Relaxed surfaces of TiCd (P4/nmm)

Miller indices refer to the conventional cell with roughly a = 2.9 Å, c = 8.9 Å. A slab's termination, or an adsorbate's site, needn't be the most stable one. Unless it was free, the lattice is the bulk crystal's, which may come from another functional.

A (001) slab (4 Cd and 4 Ti atoms), relaxed in PBEsol:
8
Lattice="2.8591 0 0 0 2.8591 0 0 0 30.1171" pbc="T T F"
Cd 2.144 2.144 7.438
Ti 0.715 0.715 9.66
Ti 2.144 2.144 11.62
Cd 0.715 0.715 13.891
Cd 2.144 2.144 16.226
Ti 0.715 0.715 18.497
Ti 2.144 2.144 20.457
Cd 0.715 0.715 22.679

A (311) slab (24 Cd and 24 Ti atoms), relaxed in PBEsol:
48
Lattice="9.0414 0 0 -2.7124 8.9391 0 0 0 25.2544" pbc="T T F"
Cd 4.254 1.201 6.816
Cd 6.066 7.974 7.029
Ti 1.497 1.193 7.884
Ti 3.317 8.214 8.079
Cd 3.247 3.587 8.191
Ti 7.711 1.268 8.618
Cd 4.997 5.9 8.772
Ti 0.458 8.309 8.809
Cd 0.467 3.641 9.061
Ti 4.998 1.353 9.481
Cd 2.21 6.033 9.61
Ti -2.267 8.383 9.675
Cd 6.744 3.745 9.863
Ti 2.284 1.439 10.387
Cd -0.507 6.095 10.499
Ti 4.077 8.461 10.573
Cd 4.085 3.821 10.975
Ti -0.461 1.572 11.205
Ti 1.346 8.493 11.393
Cd 5.876 6.212 11.55
Cd 1.37 3.939 11.88
Ti 5.858 1.62 12.111
Ti -1.37 8.598 12.279
Cd 3.162 6.294 12.499
Cd 7.687 4.016 12.755
Ti 3.178 1.712 12.975
Ti 4.992 8.691 13.144
Cd 0.438 6.371 13.374
Cd 4.973 4.099 13.705
Ti 0.463 1.818 13.861
Ti 2.269 8.738 14.049
Cd 6.765 6.49 14.279
Ti 6.772 1.85 14.682
Cd 2.315 4.216 14.756
Ti -0.476 8.872 14.867
Cd 4.105 6.566 15.392
Ti 4.076 1.928 15.58
Cd -0.402 4.278 15.644
Ti 8.565 0.019 15.773
Cd 1.341 6.67 16.194
Ti 1.351 2.002 16.445
Cd 5.852 4.411 16.482
Ti 5.851 0.104 16.636
Cd -1.438 6.724 17.063
Ti 7.533 2.097 17.175
Ti 3.023 0.179 17.37
Cd 4.783 2.337 18.226
Cd 0.267 0.171 18.439

A (203) slab (16 Cd and 16 Ti atoms), relaxed in PBEsol:
32
Lattice="2.8591 0 0 0 19.7466 0 0 0 24.5627" pbc="T T F"
Cd 0.715 3.676 7.527
Ti 2.144 6.349 7.65
Cd 2.144 0.785 7.653
Ti 0.715 17.841 8.389
Cd 0.715 12.73 8.722
Cd 2.144 9.854 8.753
Ti 2.144 15.489 8.81
Ti 0.715 7.339 9.641
Ti 2.144 4.964 9.988
Cd 0.715 2.277 10.153
Cd 2.144 19.329 10.485
Ti 0.715 16.607 10.868
Ti 2.144 14.214 11.209
Cd 0.715 11.506 11.383
Cd 2.144 8.852 11.741
Ti 0.715 6.099 12.103
Ti 2.144 3.712 12.459
Cd 0.715 0.959 12.821
Cd 2.144 18.052 13.18
Ti 0.715 15.344 13.353
Ti 2.144 12.951 13.694
Cd 0.715 10.229 14.077
Cd 2.144 7.534 14.41
Ti 0.715 4.847 14.575
Ti 2.144 2.472 14.922
Ti 0.715 14.069 15.753
Cd 2.144 16.827 15.841
Cd 0.715 19.704 15.81
Ti 2.144 11.717 16.174
Ti 0.715 3.463 16.913
Cd 0.715 9.026 16.91
Cd 2.144 6.135 17.036

A (101) slab (12 Cd and 12 Ti atoms), relaxed in PBEsol:
24
Lattice="2.8591 0 0 0 9.3415 0 0 0 30.2689" pbc="T T F"
Ti 2.144 6.967 7.637
Cd 0.715 4.287 7.865
Cd 2.144 1.393 8.262
Ti 0.715 8.289 9.443
Ti 2.144 5.98 10.142
Cd 0.715 3.365 10.661
Cd 2.144 0.763 11.307
Ti 0.715 7.417 12.08
Ti 2.144 5.125 12.812
Cd 0.715 2.516 13.44
Cd 2.144 9.186 14.082
Ti 0.715 6.553 14.761
Ti 2.144 4.254 15.507
Cd 0.715 1.621 16.187
Cd 2.144 8.291 16.829
Ti 0.715 5.682 17.457
Ti 2.144 3.39 18.189
Cd 0.715 0.703 18.962
Cd 2.144 7.442 19.608
Ti 0.715 4.827 20.127
Ti 2.144 2.518 20.826
Cd 0.715 0.073 22.007
Cd 2.144 6.52 22.404
Ti 0.715 3.841 22.632

A (109) slab (24 Cd and 24 Ti atoms), relaxed in PBEsol:
48
Lattice="2.8591 0 0 0 27.2257 0 0 0 29.7383" pbc="T T F"
Cd 0.715 1.439 7.516
Cd 0.715 25.808 8.478
Ti 2.144 3.301 9.265
Cd 0.715 23.071 9.386
Ti 2.144 0.61 10.082
Cd 0.715 20.38 10.292
Ti 0.715 5.222 10.546
Ti 2.144 25.123 11.039
Cd 0.715 17.694 11.187
Ti 0.715 2.556 11.481
Cd 2.144 7.587 11.761
Cd 0.715 14.976 12.05
Ti 2.144 22.44 11.988
Ti 0.715 27.094 12.392
Cd 0.715 12.243 12.918
Ti 2.144 19.754 12.891
Cd 2.144 4.75 13.056
Ti 0.715 24.406 13.354
Cd 0.715 9.478 13.62
Ti 2.144 17.017 13.746
Cd 2.144 1.96 14.052
Ti 0.715 21.747 14.28
Ti 2.144 14.259 14.597
Cd 0.715 6.803 14.71
Cd 2.144 26.435 15.028
Ti 0.715 18.979 15.141
Ti 2.144 11.492 15.458
Cd 0.715 4.053 15.686
Ti 0.715 16.222 15.993
Cd 2.144 23.76 16.119
Ti 2.144 8.832 16.385
Cd 0.715 1.263 16.682
Ti 0.715 13.484 16.847
Cd 2.144 20.996 16.82
Ti 2.144 6.144 17.347
Cd 2.144 18.263 17.689
Ti 0.715 10.798 17.751
Cd 0.715 25.651 17.977
Ti 2.144 3.457 18.257
Cd 2.144 15.545 18.551
Ti 0.715 8.116 18.699
Ti 2.144 0.79 19.192
Cd 2.144 12.858 19.446
Ti 0.715 5.403 19.656
Cd 2.144 10.167 20.352
Ti 0.715 2.712 20.474
Cd 2.144 7.43 21.26
Cd 2.144 4.573 22.222

A (108) slab (20 Cd and 20 Ti atoms), relaxed in PBEsol:
40
Lattice="2.8591 0 0 0 24.5411 0 0 0 28.5511" pbc="T T F"
Cd 0.715 1.678 7.568
Cd 0.715 23.418 8.604
Ti 2.144 3.583 9.265
Cd 0.715 20.717 9.575
Ti 2.144 0.943 10.18
Ti 0.715 5.551 10.451
Cd 0.715 18.059 10.553
Ti 2.144 22.815 11.196
Ti 0.715 2.918 11.512
Cd 2.144 7.974 11.493
Cd 0.715 15.373 11.501
Ti 2.144 20.165 12.201
Ti 0.715 0.267 12.515
Cd 0.715 12.676 12.468
Cd 2.144 5.156 12.964
Ti 2.144 17.464 13.14
Cd 0.715 9.941 13.266
Ti 0.715 22.202 13.512
Cd 2.144 2.367 14.122
Ti 2.144 14.743 14.076
Cd 0.715 7.301 14.429
Ti 0.715 19.466 14.475
Ti 2.144 12.007 15.039
Cd 2.144 24.268 15.286
Ti 0.715 16.745 15.411
Cd 0.715 4.513 15.587
Ti 2.144 9.401 16.036
Cd 2.144 21.533 16.083
Ti 0.715 14.044 16.35
Ti 2.144 6.751 17.039
Cd 2.144 18.837 17.05
Cd 0.715 1.694 17.058
Ti 0.715 11.395 17.356
Cd 2.144 16.151 17.998
Ti 2.144 4.117 18.1
Ti 0.715 8.725 18.371
Cd 2.144 13.492 18.977
Ti 0.715 6.085 19.286
Cd 2.144 10.791 19.947
Cd 2.144 7.99 20.983

A (108) slab (30 Cd and 30 Ti atoms), relaxed in PBEsol:
60
Lattice="2.8591 0 0 0 24.5411 0 0 0 33.7316" pbc="T T F"
Cd 0.715 1.784 7.506
Cd 0.715 23.477 8.531
Ti 2.144 3.676 9.228
Cd 0.715 20.731 9.504
Ti 2.144 1.001 10.084
Ti 0.715 5.617 10.481
Cd 0.715 18.03 10.507
Ti 2.144 22.823 11.082
Ti 0.715 2.984 11.461
Cd 0.715 15.336 11.538
Cd 2.144 8.016 11.609
Ti 2.144 20.145 12.086
Ti 0.715 0.317 12.406
Cd 0.715 12.642 12.575
Cd 2.144 5.227 13.011
Ti 2.144 17.462 13.083
Cd 0.715 9.94 13.433
Ti 0.715 22.186 13.403
Cd 2.144 2.482 14.051
Ti 2.144 14.746 14.11
Ti 0.715 19.489 14.41
Cd 0.715 7.331 14.623
Cd 2.144 24.323 15.028
Ti 2.144 12.049 15.174
Ti 0.715 16.79 15.407
Cd 0.715 4.641 15.699
Cd 2.144 21.632 16.022
Ti 2.144 9.441 16.207
Ti 0.715 14.104 16.441
Cd 0.715 1.947 16.715
Cd 2.144 18.939 17.016
Ti 2.144 6.781 17.291
Ti 0.715 11.444 17.525
Cd 0.715 23.795 17.709
Cd 2.144 16.244 18.032
Ti 2.144 4.096 18.324
Ti 0.715 8.837 18.558
Cd 0.715 21.103 18.703
Cd 2.144 13.554 19.109
Ti 2.144 1.396 19.322
Ti 0.715 6.139 19.622
Cd 0.715 18.403 19.68
Cd 2.144 10.945 20.299
Ti 2.144 23.24 20.328
Ti 0.715 3.424 20.649
Cd 0.715 15.658 20.72
Cd 2.144 8.243 21.156
Ti 2.144 20.569 21.326
Ti 0.715 0.74 21.645
Cd 0.715 12.869 22.123
Cd 2.144 5.549 22.193
Ti 2.144 17.902 22.27
Ti 0.715 22.604 22.65
Cd 2.144 2.855 23.224
Ti 2.144 15.268 23.25
Ti 0.715 19.884 23.648
Cd 2.144 0.155 24.228
Ti 0.715 17.209 24.504
Cd 2.144 21.949 25.2
Cd 2.144 19.101 26.226

A (112) slab (14 Cd and 14 Ti atoms), relaxed in PBEsol:
28
Lattice="4.0434 0 0 0 9.7693 0 0 0 28.4427" pbc="T T F"
Cd 0 5.059 7.319
Ti 2.022 6.652 8.592
Cd 2.022 3.791 9.04
Ti 0 8.504 9.322
Cd 2.022 0.895 9.787
Ti 0 5.922 10.229
Cd 0 2.957 10.909
Ti 2.022 7.746 11.019
Cd 0 0.108 11.855
Ti 2.022 5.087 11.991
Cd 2.022 2.208 12.849
Ti 0 6.887 12.832
Cd 2.022 9.005 13.738
Ti 0 4.275 13.808
Ti 2.022 6.059 14.635
Cd 0 1.329 14.705
Ti 2.022 3.447 15.611
Cd 0 8.126 15.593
Ti 0 5.247 16.451
Cd 2.022 0.457 16.588
Ti 0 2.588 17.424
Cd 2.022 7.377 17.533
Ti 2.022 4.412 18.213
Cd 0 9.439 18.655
Ti 2.022 1.83 19.12
Cd 0 6.543 19.403
Ti 0 3.682 19.851
Cd 2.022 5.275 21.124

A (107) slab (18 Cd and 18 Ti atoms), relaxed in PBEsol:
36
Lattice="2.8591 0 0 0 21.9009 0 0 0 28.2083" pbc="T T F"
Cd 0.715 1.962 7.545
Cd 0.715 21.112 8.706
Ti 2.144 3.938 9.161
Cd 0.715 18.456 9.79
Ti 2.144 1.345 10.188
Ti 0.715 5.96 10.256
Cd 0.715 15.841 10.875
Cd 2.144 8.431 11.187
Ti 2.144 20.621 11.32
Ti 0.715 3.375 11.434
Cd 0.715 13.194 11.962
Ti 2.144 18.014 12.442
Ti 0.715 0.769 12.55
Cd 2.144 5.679 12.782
Cd 0.715 10.486 12.864
Ti 2.144 15.332 13.477
Ti 0.715 20.108 13.659
Cd 2.144 2.94 14.065
Cd 0.715 7.894 14.144
Ti 2.144 12.627 14.549
Ti 0.715 17.402 14.732
Cd 2.144 0.348 15.344
Cd 0.715 5.155 15.426
Ti 2.144 10.064 15.659
Ti 0.715 14.721 15.767
Cd 2.144 19.541 16.246
Ti 2.144 7.459 16.774
Ti 0.715 12.113 16.888
Cd 0.715 2.403 17.021
Cd 2.144 16.893 17.333
Ti 2.144 4.874 17.953
Ti 0.715 9.489 18.021
Cd 2.144 14.279 18.418
Ti 0.715 6.895 19.048
Cd 2.144 11.622 19.503
Cd 2.144 8.872 20.663

A (107) slab (28 Cd and 28 Ti atoms), relaxed in PBEsol:
56
Lattice="2.8591 0 0 0 21.9009 0 0 0 34.0133" pbc="T T F"
Cd 0.715 2.047 7.487
Cd 0.715 21.153 8.646
Ti 2.144 4.016 9.121
Cd 0.715 18.459 9.745
Ti 2.144 1.388 10.101
Ti 0.715 6.017 10.275
Cd 0.715 15.81 10.877
Ti 2.144 20.621 11.226
Cd 2.144 8.467 11.279
Ti 0.715 3.431 11.385
Cd 0.715 13.16 12.037
Ti 2.144 17.994 12.352
Ti 0.715 0.812 12.454
Cd 2.144 5.746 12.821
Cd 0.715 10.479 13.005
Ti 2.144 15.334 13.467
Ti 0.715 20.091 13.574
Cd 2.144 3.053 13.995
Cd 0.715 7.926 14.32
Ti 2.144 12.653 14.638
Ti 0.715 17.435 14.695
Cd 2.144 0.402 15.099
Cd 0.715 5.284 15.534
Ti 2.144 10.103 15.81
Ti 0.715 14.784 15.816
Cd 2.144 19.658 16.213
Cd 0.715 2.653 16.688
Ti 2.144 7.495 17.007
Ti 0.715 12.176 17.007
Cd 2.144 17.017 17.326
Cd 0.715 0.012 17.801
Ti 2.144 4.887 18.197
Ti 0.715 9.568 18.203
Cd 2.144 14.387 18.479
Cd 0.715 19.268 18.914
Ti 2.144 2.236 19.318
Ti 0.715 7.018 19.375
Cd 2.144 11.745 19.693
Cd 0.715 16.618 20.018
Ti 2.144 21.481 20.439
Ti 0.715 4.337 20.547
Cd 2.144 9.191 21.008
Cd 0.715 13.925 21.193
Ti 2.144 18.858 21.56
Ti 0.715 1.676 21.662
Cd 2.144 6.51 21.976
Ti 2.144 16.24 22.629
Cd 0.715 11.203 22.734
Ti 0.715 20.95 22.787
Cd 2.144 3.86 23.137
Ti 2.144 13.654 23.738
Ti 0.715 18.283 23.912
Cd 2.144 1.212 24.268
Ti 0.715 15.654 24.893
Cd 2.144 20.418 25.367
Cd 2.144 17.623 26.526

A (106) slab (16 Cd and 16 Ti atoms), relaxed in PBEsol:
32
Lattice="2.8591 0 0 0 19.323 0 0 0 27.7292" pbc="T T F"
Cd 0.715 2.317 7.515
Cd 0.715 18.957 8.827
Ti 2.144 4.386 9.018
Ti 0.715 6.468 9.997
Cd 0.715 16.362 10.048
Ti 2.144 1.85 10.186
Cd 2.144 8.989 10.791
Ti 0.715 3.948 11.319
Cd 0.715 13.807 11.299
Ti 2.144 18.605 11.466
Cd 0.715 11.152 12.347
Cd 2.144 6.329 12.532
Ti 0.715 1.398 12.576
Ti 2.144 16.043 12.712
Cd 0.715 8.629 13.761
Ti 0.715 18.216 13.821
Ti 2.144 13.386 13.909
Cd 2.144 3.65 13.969
Ti 0.715 15.559 15.018
Cd 0.715 5.95 15.197
Ti 2.144 10.881 15.153
Cd 2.144 1.127 15.382
Ti 0.715 12.997 16.263
Ti 2.144 8.331 16.41
Cd 2.144 17.795 16.43
Cd 0.715 3.29 16.938
Ti 0.715 10.429 17.543
Ti 2.144 5.811 17.732
Cd 2.144 15.24 17.681
Ti 0.715 7.893 18.711
Cd 2.144 12.645 18.902
Cd 2.144 9.963 20.214

A (1 0 10) slab (26 Cd and 26 Ti atoms), relaxed in PBEsol with the first 26 atoms held:
52
Lattice="2.8591 0 0 0 29.9425 0 0 0 28.9968" pbc="T T F"
Ti 2.144 24.786 11.654
Ti 0.715 29.462 12.247
Cd 2.144 7.023 12.306
Cd 0.715 14.552 12.445
Ti 2.144 22.056 12.504
Ti 0.715 26.731 13.096
Cd 2.144 4.293 13.155
Cd 0.715 11.822 13.294
Ti 2.144 19.326 13.353
Ti 0.715 24.001 13.946
Cd 2.144 1.563 14.004
Cd 0.715 9.092 14.144
Ti 2.144 16.595 14.202
Ti 0.715 21.271 14.795
Cd 2.144 28.775 14.853
Cd 0.715 6.362 14.993
Ti 2.144 13.865 15.051
Ti 0.715 18.541 15.644
Cd 2.144 26.045 15.702
Cd 0.715 3.631 15.842
Ti 2.144 11.135 15.9
Ti 0.715 15.811 16.493
Cd 2.144 23.315 16.552
Cd 0.715 0.901 16.691
Ti 2.144 8.405 16.75
Ti 0.715 13.081 17.342
Cd 0.715 1.25 7.447
Cd 0.715 28.29 8.279
Ti 2.144 5.779 8.444
Cd 0.715 25.524 9.108
Ti 2.144 3.091 9.19
Ti 0.715 7.617 9.801
Ti 2.144 0.359 9.938
Cd 0.715 22.769 9.949
Ti 0.715 4.976 10.619
Cd 0.715 20.032 10.795
Ti 2.144 27.538 10.82
Cd 2.144 9.924 11.27
Ti 0.715 2.243 11.427
Cd 0.715 17.298 11.64
Cd 2.144 20.571 17.361
Ti 2.144 5.703 17.545
Cd 0.715 27.951 17.471
Ti 0.715 10.347 18.174
Cd 2.144 17.838 18.198
Ti 2.144 3.004 18.333
Ti 0.715 7.587 19.035
Cd 2.144 15.101 19.043
Ti 0.715 4.849 19.723
Cd 2.144 12.348 19.884
Cd 2.144 9.562 20.697
Cd 2.144 6.655 21.541

A (105) slab (14 Cd and 14 Ti atoms), relaxed in PBEsol:
28
Lattice="2.8591 0 0 0 16.8361 0 0 0 27.0356" pbc="T T F"
Cd 0.715 2.773 7.473
Ti 2.144 4.943 8.827
Cd 0.715 0.188 8.966
Ti 0.715 7.092 9.646
Ti 2.144 2.493 10.174
Cd 2.144 9.673 10.248
Cd 0.715 14.51 10.39
Ti 0.715 4.668 11.152
Cd 0.715 11.959 11.646
Ti 2.144 16.829 11.616
Cd 2.144 7.136 12.183
Ti 0.715 2.195 12.581
Ti 2.144 14.325 13.058
Cd 0.715 9.539 13.225
Cd 2.144 4.554 13.81
Ti 0.715 16.604 13.977
Ti 2.144 11.898 14.455
Cd 0.715 6.957 14.853
Cd 2.144 2.134 15.389
Ti 0.715 14.1 15.42
Ti 2.144 9.425 15.883
Cd 2.144 16.419 16.646
Cd 0.715 4.42 16.787
Ti 0.715 11.6 16.862
Ti 2.144 7.001 17.389
Cd 2.144 13.905 18.07
Ti 0.715 9.15 18.208
Cd 2.144 11.32 19.562

A (104) slab (14 Cd and 14 Ti atoms), relaxed in PBEsol:
28
Lattice="2.8591 0 0 0 14.4874 0 0 0 27.748" pbc="T T F"
Cd 0.715 3.275 7.37
Ti 2.144 5.582 8.473
Ti 0.715 7.805 9.105
Cd 0.715 0.836 9.167
Cd 2.144 10.449 9.537
Ti 2.144 3.243 10.075
Cd 0.715 12.881 10.69
Ti 0.715 5.54 10.808
Cd 2.144 8.148 11.635
Ti 2.144 0.896 11.819
Ti 0.715 3.233 12.48
Cd 0.715 10.672 12.556
Cd 2.144 5.777 13.426
Ti 2.144 13.15 13.525
Ti 0.715 0.97 14.223
Cd 0.715 8.344 14.322
Cd 2.144 3.449 15.192
Ti 2.144 10.887 15.268
Ti 0.715 13.225 15.929
Cd 0.715 5.972 16.113
Ti 2.144 8.581 16.94
Cd 2.144 1.24 17.058
Ti 0.715 10.878 17.673
Cd 0.715 3.671 18.211
Ti 2.144 6.316 18.643
Cd 2.144 13.285 18.581
Ti 0.715 8.539 19.275
Cd 2.144 10.845 20.378
